Relaxed structures: R-3 CaSnO3(0001) on Pnma YScO3(110)

2 cells of CaSnO3(0001) on 1 of YScO3(110), with [1-210] along [001]; the film is strained by +2.2% and −1.6% in the plane and −0.2% along its normal. The learned potential PET-MAD placed the film on the substrate, for up to three pairs of terminations. DFT then relaxed up to 6 Å on each side of the interface, with the rest of the substrate held and the rest of the film rigid, and the same atoms of each slab alone.

The interface (16 Ca, 96 O, 16 Sc, 16 Sn and 16 Y atoms), relaxed in r2SCAN+rVV10:
160
Lattice="5.4169 0 0 0 9.7409 0 0 0 51.84" pbc="T T F"
Y 5.351 0.507 6.618
O 0.87 8.279 6.705
O 3.27 0.289 6.785
O 4.695 2.626 7.119
Sc 2.883 2.087 7.786
Sc 0.089 6.872 7.816
O 1.099 0.922 8.375
Y 2.494 8.783 8.493
O 2.053 3.748 8.571
O 4.571 5.413 8.899
O 1.664 6.723 8.951
O 4.662 8.279 9.012
Y 5.416 3.352 9.104
O 3.737 1.365 9.443
Sc 2.766 5.18 9.873
Sc 0 0.304 10.09
O 1.646 8.969 10.591
O 0.691 2.084 10.915
Y 0.113 6.918 10.876
O 3.753 3.736 11.094
O 1.099 4.944 11.204
O 3.413 6.603 11.399
Y 2.809 1.744 11.465
O 4.366 9.477 11.737
Sc 0 3.511 12.294
Sc 2.708 8.382 12.294
O 1.025 7.305 12.874
O 2.006 0.429 13.187
Y 2.606 5.322 13.156
O 4.392 2.051 13.404
O 1.683 3.296 13.498
Y 5.314 0.025 13.745
O 4.715 4.917 13.715
O 3.734 7.782 14.027
Sc 2.708 1.835 14.608
Sc 0 6.705 14.608
O 1.683 5.629 15.188
Y 0.102 3.646 15.47
O 0.702 8.494 15.501
O 3.734 0.374 15.717
O 1.025 1.619 15.812
O 3.41 3.241 16.029
Y 2.811 8.089 16.059
O 4.392 6.106 16.341
Sc 0 0.159 16.922
Sc 2.708 5.029 16.922
O 1.025 3.952 17.502
Y 2.606 1.969 17.784
O 2.006 6.817 17.815
O 4.392 8.439 18.032
O 1.683 9.684 18.126
O 4.715 1.565 18.343
Y 5.314 6.413 18.373
O 3.734 4.43 18.655
Sc 0 3.353 19.236
Sc 2.708 8.223 19.236
O 1.64 2.246 19.809
Y 0.092 0.254 20.052
O 0.699 5.138 20.141
O 3.807 6.81 20.347
O 1.053 8 20.457
Y 2.823 4.816 20.649
O 3.389 9.66 20.613
O 4.321 2.731 20.896
Sc 2.687 1.68 21.49
Sc 0.065 6.558 21.68
O 0.983 0.643 22.092
Y 2.709 8.396 22.399
O 1.968 3.494 22.473
O 4.368 5 22.527
O 1.876 6.33 22.681
Y 5.224 2.922 22.91
O 4.752 7.992 22.991
O 3.771 1.01 23.213
Sc 2.829 4.84 23.705
Sc 0.119 9.685 23.755
O 1.947 9.03 24.417
O 0.614 1.818 24.675
O 3.742 3.388 24.675
Y 2.644 1.46 25.169
Ca 2.423 7.942 26.296
Ca 5.225 3.238 26.36
O 1.42 6.074 26.94
O 4.201 5.125 27.02
O 4.584 8.066 26.996
O 1.663 0.2 27.118
O 4.157 1.34 27.051
O 1.949 3.026 27.083
Sn 2.521 4.77 28.056
Sn 5.269 9.659 28.051
Sn 5.221 6.442 28.219
Sn 2.566 1.56 28.456
O 0.88 4.984 29.317
O 3.476 6.188 29.339
O 0.53 8.1 29.284
O 3.665 0.119 29.412
O 0.771 1.293 29.397
O 3.214 3.273 29.407
Ca 5.293 3.198 30.326
Ca 2.574 8.035 30.296
Ca 2.558 4.859 31.183
Ca 5.263 9.715 31.207
O 4.352 1.872 32.113
O 1.496 3.044 32.131
O 4.641 4.731 32.122
O 1.643 6.742 32.113
O 4.204 7.914 32.131
O 1.933 9.602 32.122
Sn 2.578 1.573 33.089
Sn 5.287 6.443 33.089
Sn 5.292 3.225 33.476
Sn 2.584 8.095 33.476
O 3.229 0.065 34.445
O 0.959 1.755 34.434
O 3.517 2.928 34.449
O 0.52 4.935 34.445
O 3.667 6.625 34.434
O 0.808 7.799 34.449
Ca 2.597 4.818 35.377
Ca 5.306 9.688 35.377
Ca 2.565 1.604 36.262
Ca 5.273 6.474 36.262
O 4.641 1.485 37.197
O 1.643 3.495 37.188
O 4.204 4.667 37.206
O 1.933 6.355 37.197
O 4.352 8.366 37.188
O 1.496 9.538 37.206
Sn 5.287 3.196 38.164
Sn 2.578 8.067 38.164
Sn 2.584 4.848 38.551
Sn 5.292 9.719 38.551
O 0.52 1.688 39.52
O 3.667 3.378 39.509
O 0.808 4.552 39.524
O 3.229 6.558 39.52
O 0.959 8.248 39.509
O 3.517 9.422 39.524
Ca 2.597 1.571 40.452
Ca 5.306 6.442 40.452
Ca 5.286 3.239 41.332
Ca 2.577 8.11 41.332
O 1.653 0.241 42.274
O 4.249 1.423 42.277
O 1.94 3.156 42.287
O 4.361 5.111 42.274
O 1.541 6.293 42.277
O 4.648 8.027 42.287
Sn 2.609 4.841 43.348
Sn 5.317 9.711 43.348
Sn 2.615 1.622 43.563
Sn 5.323 6.492 43.563
O 3.649 0.174 44.575
O 0.87 1.371 44.579
O 3.284 3.27 44.587
O 0.94 5.044 44.575
O 3.579 6.242 44.579
O 0.575 8.141 44.587
Ca 5.361 3.23 45.236
Ca 2.652 8.1 45.236

The strained slab of R-3 CaSnO3(0001) alone (16 Ca, 48 O and 16 Sn atoms), relaxed in r2SCAN+rVV10:
80
Lattice="5.4169 0 0 0 9.7409 0 0 0 32" pbc="T T F"
Ca 5.214 3.199 6.633
Ca 2.506 8.07 6.633
O 1.57 0.201 7.224
O 4.212 1.37 7.23
O 1.886 3.16 7.225
O 4.279 5.071 7.224
O 1.503 6.241 7.23
O 4.594 8.031 7.225
Sn 2.546 4.809 8.254
Sn 5.254 9.68 8.254
Sn 2.55 1.587 8.461
Sn 5.259 6.457 8.461
O 3.614 0.132 9.534
O 0.798 1.325 9.537
O 3.23 3.269 9.52
O 0.906 5.003 9.534
O 3.507 6.195 9.537
O 0.521 8.139 9.52
Ca 5.29 3.19 10.495
Ca 2.582 8.06 10.495
Ca 2.559 4.857 11.373
Ca 5.267 9.727 11.373
O 4.354 1.878 12.292
O 1.498 3.05 12.31
O 4.644 4.738 12.301
O 1.646 6.748 12.292
O 4.207 7.921 12.31
O 1.935 9.608 12.301
Sn 2.581 1.579 13.268
Sn 5.289 6.449 13.268
Sn 5.295 3.231 13.655
Sn 2.587 8.102 13.655
O 3.231 0.071 14.624
O 0.961 1.761 14.614
O 3.519 2.935 14.628
O 0.523 4.941 14.624
O 3.67 6.631 14.614
O 0.811 7.805 14.628
Ca 2.6 4.824 15.556
Ca 5.308 9.695 15.556
Ca 2.567 1.61 16.442
Ca 5.276 6.481 16.442
O 4.644 1.491 17.376
O 1.646 3.502 17.367
O 4.207 4.674 17.385
O 1.935 6.361 17.376
O 4.354 8.372 17.367
O 1.498 9.544 17.385
Sn 5.289 3.203 18.343
Sn 2.581 8.073 18.343
Sn 2.587 4.855 18.73
Sn 5.295 9.725 18.73
O 0.523 1.694 19.699
O 3.67 3.384 19.688
O 0.811 4.558 19.703
O 3.231 6.565 19.699
O 0.961 8.255 19.688
O 3.519 9.429 19.703
Ca 2.6 1.577 20.631
Ca 5.308 6.448 20.631
Ca 5.288 3.245 21.511
Ca 2.58 8.116 21.511
O 1.655 0.247 22.453
O 4.252 1.429 22.456
O 1.942 3.163 22.466
O 4.364 5.118 22.453
O 1.543 6.3 22.456
O 4.651 8.033 22.466
Sn 2.611 4.847 23.527
Sn 5.32 9.717 23.527
Sn 2.617 1.628 23.742
Sn 5.326 6.498 23.742
O 3.651 0.18 24.755
O 0.873 1.378 24.758
O 3.286 3.276 24.766
O 0.943 5.051 24.755
O 3.582 6.248 24.758
O 0.578 8.147 24.766
Ca 5.363 3.236 25.415
Ca 2.655 8.107 25.415

The interface (16 Ca, 96 O, 16 Sc, 16 Sn and 16 Y atoms), relaxed in r2SCAN+rVV10:
160
Lattice="5.4169 0 0 0 9.7409 0 0 0 53.76" pbc="T T F"
O 0.704 5.636 7.451
Y 2.659 5.24 8.017
O 3.444 7.277 7.982
O 3.901 3.228 8.161
Sc 5.254 6.801 8.7
Sc 2.573 2.067 8.98
O 1.339 0.5 9.2
O 1.793 3.787 9.67
Y 2.679 8.495 9.682
O 4.268 5.472 9.934
O 1.553 6.61 10.035
Y 5.088 3.46 10.095
O 4.783 8.318 10.196
O 3.813 1.438 10.403
Sc 0.12 0.326 10.959
Sc 2.597 5.182 11.133
O 1.699 8.982 11.694
O 0.749 2.133 11.85
Y 0.076 7.031 11.928
O 3.719 3.709 12.139
O 1.009 5.007 12.369
Y 2.847 1.656 12.51
O 3.377 6.596 12.477
O 4.395 9.485 12.76
Sc 0 3.511 13.369
Sc 2.708 8.382 13.369
O 1.025 7.305 13.949
Y 2.606 5.322 14.231
O 2.006 0.429 14.262
O 4.392 2.051 14.479
O 1.683 3.296 14.573
Y 5.314 0.025 14.82
O 4.715 4.917 14.789
O 3.734 7.782 15.102
Sc 2.708 1.835 15.683
Sc 0 6.705 15.683
O 1.683 5.629 16.263
Y 0.102 3.646 16.545
O 0.702 8.494 16.576
O 3.734 0.374 16.793
O 1.025 1.619 16.887
O 3.41 3.241 17.104
Y 2.811 8.089 17.134
O 4.392 6.106 17.416
Sc 0 0.159 17.997
Sc 2.708 5.029 17.997
O 1.025 3.952 18.577
Y 2.606 1.969 18.859
O 2.006 6.817 18.89
O 4.392 8.439 19.107
O 1.683 9.684 19.201
O 4.715 1.565 19.418
Y 5.314 6.413 19.448
O 3.734 4.43 19.73
Sc 0 3.353 20.311
Sc 2.708 8.223 20.311
O 1.688 2.257 20.945
Y 0.141 0.323 21.169
O 0.621 5.116 21.239
O 3.69 6.757 21.364
O 1 8.007 21.512
Y 2.757 4.712 21.732
O 3.466 9.592 21.823
O 4.396 2.699 21.945
Sc 5.283 6.575 22.628
Sc 2.844 1.644 22.736
O 1.173 0.5 23.275
O 2.096 3.393 23.519
Y 2.47 8.203 23.527
O 4.176 5.091 23.551
O 1.588 6.208 23.65
Y 5.381 3.291 23.847
O 4.606 8.039 24.056
O 4.172 1.529 24.473
Sc 5.403 9.704 24.758
Sc 2.538 4.995 24.905
O 1.385 8.508 25.513
O 0.64 4.489 25.677
O 3.319 6.436 25.943
Y 0.008 6.592 26.191
Ca 2.7 8.281 27.317
Ca 0.096 3.339 27.53
O 4.896 8.146 28.026
O 1.802 0.42 28.136
O 4.436 1.473 28.064
O 2.226 3.378 28.09
O 4.605 5.304 28.171
O 1.643 6.459 28.153
Sn 0.08 0.117 29.115
Sn 2.8 5.027 29.11
Sn 2.808 1.781 29.329
Sn 0.089 6.653 29.503
O 3.872 0.325 30.414
O 1.042 1.534 30.416
O 3.503 3.484 30.385
O 3.711 6.412 30.441
O 1.185 5.192 30.466
O 0.718 8.356 30.454
Ca 0.122 3.375 31.385
Ca 2.811 8.295 31.387
Ca 0.085 0.205 32.256
Ca 2.802 5.057 32.264
O 2.174 0.077 33.193
O 4.593 2.087 33.184
O 1.738 3.26 33.202
O 4.883 4.947 33.193
O 1.885 6.958 33.184
O 4.446 8.13 33.202
Sn 2.82 1.789 34.16
Sn 0.111 6.659 34.16
Sn 0.117 3.441 34.547
Sn 2.826 8.311 34.547
O 3.47 0.28 35.516
O 1.2 1.97 35.505
O 3.759 3.144 35.52
O 0.762 5.151 35.516
O 3.909 6.841 35.505
O 1.05 8.015 35.52
Ca 0.131 0.163 36.448
Ca 2.839 5.034 36.448
Ca 2.806 1.819 37.333
Ca 0.098 6.69 37.333
O 1.738 0.013 38.276
O 4.883 1.7 38.267
O 1.885 3.711 38.258
O 4.446 4.883 38.276
O 2.174 6.571 38.267
O 4.593 8.581 38.258
Sn 0.111 3.412 39.235
Sn 2.82 8.283 39.235
Sn 0.117 0.194 39.621
Sn 2.826 5.064 39.621
O 0.762 1.904 40.591
O 3.909 3.594 40.58
O 1.05 4.768 40.594
O 3.47 6.774 40.591
O 1.2 8.464 40.58
O 3.759 9.638 40.594
Ca 2.839 1.787 41.523
Ca 0.131 6.657 41.523
Ca 0.111 3.455 42.403
Ca 2.819 8.325 42.403
O 1.894 0.457 43.345
O 4.491 1.639 43.348
O 4.603 5.327 43.345
O 1.782 6.509 43.348
O 2.182 3.372 43.357
O 4.89 8.242 43.357
Sn 0.142 0.186 44.419
Sn 2.851 5.057 44.419
Sn 2.856 1.837 44.633
Sn 0.148 6.708 44.633
O 3.891 0.39 45.646
O 1.112 1.587 45.649
O 1.182 5.26 45.646
O 3.821 6.458 45.649
O 3.525 3.486 45.658
O 0.817 8.356 45.658
Ca 0.185 3.446 46.307
Ca 2.894 8.316 46.307
